Relaxed structures from a DFT study of aniline adsorbed on Si(110), with one H on each top Si atom

They can include metastable forms and reference structures, such as a clean host or a free molecule. Learned potentials proposed many of the starting structures, and made any amorphous part.

A slab (C6H31NSi60), relaxed in r2SCAN+rVV10 with the first 24 atoms held:
98
Lattice="11.531 0 0 0 10.8715 0 0 0 31" pbc="T T F"
H 0 0.874 5
H 3.844 0.874 5
H 7.687 0.874 5
H 1.922 3.203 5
H 5.766 3.203 5
H 9.609 3.203 5
H 0 6.309 5
H 3.844 6.309 5
H 7.687 6.309 5
H 1.922 8.639 5
H 5.766 8.639 5
H 9.609 8.639 5
Si 0 0 6.214
Si 3.844 0 6.214
Si 7.687 0 6.214
Si 1.922 4.077 6.214
Si 5.766 4.077 6.214
Si 9.609 4.077 6.214
Si 0 5.436 6.214
Si 3.844 5.436 6.214
Si 7.687 5.436 6.214
Si 1.922 9.513 6.214
Si 5.766 9.513 6.214
Si 9.609 9.513 6.214
Si -0.001 1.361 8.127
Si 3.845 1.36 8.128
Si 7.687 1.359 8.13
Si 1.922 2.718 8.13
Si 5.766 2.718 8.129
Si 9.609 2.718 8.129
Si 0 6.794 8.129
Si 3.844 6.794 8.129
Si 7.687 6.794 8.13
Si 1.922 8.151 8.123
Si 5.766 8.153 8.13
Si 9.609 8.153 8.13
Si 0 0 10.044
Si 3.844 0 10.045
Si 0 5.435 10.05
Si 3.844 5.435 10.05
Si 7.688 5.434 10.05
Si 1.922 9.515 10.034
Si 5.766 9.512 10.05
Si 9.609 9.512 10.049
Si 7.688 0 10.05
Si 1.922 4.075 10.052
Si 5.765 4.075 10.05
Si 9.61 4.075 10.05
Si 0.001 1.35 11.97
Si 3.844 1.35 11.971
Si 7.688 1.357 11.972
Si 1.922 2.712 11.972
Si 5.763 2.714 11.97
Si 9.612 2.714 11.97
Si 0.005 6.799 11.966
Si 3.839 6.799 11.966
Si 7.688 6.794 11.969
Si 1.922 8.167 11.953
Si 5.765 8.153 11.97
Si 9.61 8.153 11.97
Si 1.922 4.09 13.878
Si 5.762 4.088 13.877
Si 9.614 4.087 13.877
Si 0.002 5.436 13.88
Si 3.842 5.436 13.88
Si 7.688 5.425 13.879
Si 1.923 9.501 13.885
Si 5.766 9.515 13.885
Si 9.61 9.515 13.885
Si 0.006 10.848 13.879
Si 3.839 10.849 13.88
Si 7.688 10.858 13.882
H 1.924 8.551 15.03
H 3.854 0.878 15.074
H 7.688 0.861 15.096
H 11.52 0.88 15.072
H 1.922 3.218 15.096
H 5.758 3.217 15.094
H 9.617 3.217 15.094
H 0.004 6.308 15.095
H 3.841 6.308 15.095
H 7.688 6.298 15.094
H 5.768 8.639 15.098
H 9.607 8.639 15.098
H 1.073 1.388 17.029
H 2.746 1.399 17.035
N 1.911 0.962 17.393
C 0.719 9.726 17.439
C 3.129 9.743 17.448
H 4.066 10.291 17.433
H 11.306 10.261 17.415
C 1.919 10.449 17.404
H 11.326 7.803 17.541
C 0.735 8.342 17.517
C 3.132 8.359 17.526
H 1.946 6.564 17.618
C 1.938 7.645 17.558
H 4.08 7.833 17.559

A slab (C6H31NSi60), relaxed in r2SCAN+rVV10 with the first 24 atoms held:
98
Lattice="11.531 0 0 0 10.8715 0 0 0 31" pbc="T T F"
H 0 0.874 5
H 3.844 0.874 5
H 7.687 0.874 5
H 1.922 3.203 5
H 5.766 3.203 5
H 9.609 3.203 5
H 0 6.309 5
H 3.844 6.309 5
H 7.687 6.309 5
H 1.922 8.639 5
H 5.766 8.639 5
H 9.609 8.639 5
Si 0 0 6.214
Si 3.844 0 6.214
Si 7.687 0 6.214
Si 1.922 4.077 6.214
Si 5.766 4.077 6.214
Si 9.609 4.077 6.214
Si 0 5.436 6.214
Si 3.844 5.436 6.214
Si 7.687 5.436 6.214
Si 1.922 9.513 6.214
Si 5.766 9.513 6.214
Si 9.609 9.513 6.214
Si 0 1.358 8.13
Si 3.843 1.358 8.129
Si 7.688 1.358 8.128
Si 1.922 2.718 8.13
Si 5.766 2.716 8.122
Si 9.609 2.718 8.13
Si 0 6.795 8.129
Si 3.843 6.796 8.129
Si 7.688 6.796 8.129
Si 1.921 8.154 8.129
Si 5.766 8.154 8.131
Si 9.61 8.154 8.129
Si 1.923 4.078 10.05
Si 5.766 4.08 10.031
Si 9.609 4.078 10.049
Si 0 5.436 10.049
Si 3.844 5.438 10.048
Si 7.687 5.438 10.048
Si 3.843 10.869 10.047
Si 7.688 10.868 10.047
Si 1.922 9.509 10.051
Si 5.766 9.509 10.054
Si 9.609 9.509 10.051
Si 0 10.869 10.051
Si 5.766 2.732 11.947
Si 0 1.361 11.968
Si 3.848 1.367 11.958
Si 7.683 1.367 11.957
Si 1.923 2.72 11.971
Si 9.609 2.721 11.97
Si 0 6.791 11.973
Si 3.846 6.784 11.979
Si 7.685 6.783 11.98
Si 1.925 8.147 11.971
Si 5.766 8.149 11.978
Si 9.606 8.146 11.97
Si 3.842 0.003 13.869
Si 7.689 0.002 13.867
Si 1.924 4.081 13.888
Si 5.766 4.059 13.879
Si 9.608 4.08 13.888
Si 0 5.422 13.884
Si 3.854 5.412 13.892
Si 7.678 5.411 13.893
Si 1.924 9.524 13.875
Si 5.765 9.533 13.882
Si 9.607 9.523 13.874
Si 0 10.863 13.877
H 5.763 3.099 15.015
H 3.831 0.885 15.079
H 7.701 0.883 15.076
H 11.53 0.861 15.094
H 1.918 3.201 15.098
H 9.617 3.197 15.096
H 0.001 6.298 15.096
H 3.853 6.297 15.098
H 7.678 6.298 15.097
H 1.933 8.659 15.096
H 5.766 8.671 15.108
H 9.599 8.658 15.095
H 6.581 0.001 17.125
H 4.907 0.045 17.161
C 5.797 1.853 17.442
H 7.946 1.973 17.408
C 7.019 2.538 17.426
C 7.048 3.924 17.435
H 8.005 4.433 17.419
N 5.763 0.469 17.48
H 3.658 2.08 17.5
C 4.611 2.598 17.478
C 4.652 3.984 17.487
H 3.721 4.54 17.512
C 5.868 4.661 17.458
H 5.896 5.744 17.462

A slab (C6H31NSi60), relaxed in r2SCAN+rVV10 with the first 24 atoms held:
98
Lattice="11.531 0 0 0 10.8715 0 0 0 31" pbc="T T F"
H 0 0.874 5
H 3.844 0.874 5
H 7.687 0.874 5
H 1.922 3.203 5
H 5.766 3.203 5
H 9.609 3.203 5
H 0 6.309 5
H 3.844 6.309 5
H 7.687 6.309 5
H 1.922 8.639 5
H 5.766 8.639 5
H 9.609 8.639 5
Si 0 0 6.214
Si 3.844 0 6.214
Si 7.687 0 6.214
Si 1.922 4.077 6.214
Si 5.766 4.077 6.214
Si 9.609 4.077 6.214
Si 0 5.436 6.214
Si 3.844 5.436 6.214
Si 7.687 5.436 6.214
Si 1.922 9.513 6.214
Si 5.766 9.513 6.214
Si 9.609 9.513 6.214
Si 0 1.359 8.13
Si 3.844 1.361 8.121
Si 7.687 1.359 8.13
Si 1.922 2.719 8.128
Si 5.766 2.719 8.128
Si 9.61 2.718 8.13
Si -0.001 6.795 8.128
Si 3.844 6.795 8.131
Si 7.689 6.795 8.128
Si 1.921 8.152 8.129
Si 5.767 8.152 8.129
Si 9.61 8.154 8.129
Si 1.922 4.08 10.046
Si 5.766 4.08 10.045
Si 9.61 4.079 10.05
Si 0.001 5.439 10.05
Si 7.688 5.439 10.049
Si 1.924 9.509 10.049
Si 5.765 9.509 10.049
Si 9.61 9.512 10.049
Si 0.002 10.869 10.05
Si 3.844 10.868 10.03
Si 7.687 10.869 10.049
Si 3.844 5.439 10.054
Si 3.844 1.351 11.942
Si 0.003 1.359 11.968
Si 7.686 1.359 11.968
Si 1.926 2.715 11.958
Si 5.763 2.715 11.958
Si 9.61 2.716 11.967
Si 0.004 6.8 11.97
Si 3.844 6.788 11.986
Si 7.685 6.8 11.97
Si 1.927 8.159 11.978
Si 5.761 8.159 11.978
Si 9.61 8.156 11.972
Si 3.845 0.018 13.868
Si 1.921 4.07 13.877
Si 5.768 4.07 13.876
Si 9.61 4.086 13.875
Si 0.005 5.423 13.873
Si 3.844 5.409 13.898
Si 7.684 5.423 13.873
Si 1.933 9.536 13.887
Si 5.757 9.536 13.887
Si 9.61 9.527 13.881
Si 0.003 10.868 13.884
Si 7.686 10.868 13.884
H 3.846 0.972 15.009
H 7.693 0.874 15.096
H 11.527 0.874 15.096
H 1.893 3.179 15.076
H 5.796 3.178 15.074
H 9.61 3.216 15.092
H 0.008 6.29 15.093
H 3.845 6.288 15.109
H 7.681 6.29 15.093
H 1.935 8.657 15.098
H 5.755 8.656 15.096
H 9.61 8.653 15.095
N 3.845 3.63 17.305
C 2.662 1.522 17.448
C 5.071 1.547 17.435
H 1.716 2.052 17.434
H 6.006 2.097 17.411
C 3.859 2.248 17.419
C 2.683 0.136 17.479
C 5.08 0.16 17.465
H 3.9 9.23 17.495
C 3.889 10.313 17.481
H 1.745 10.464 17.495
H 6.029 10.509 17.47
H 3.001 4.089 17.608
H 4.68 4.107 17.603
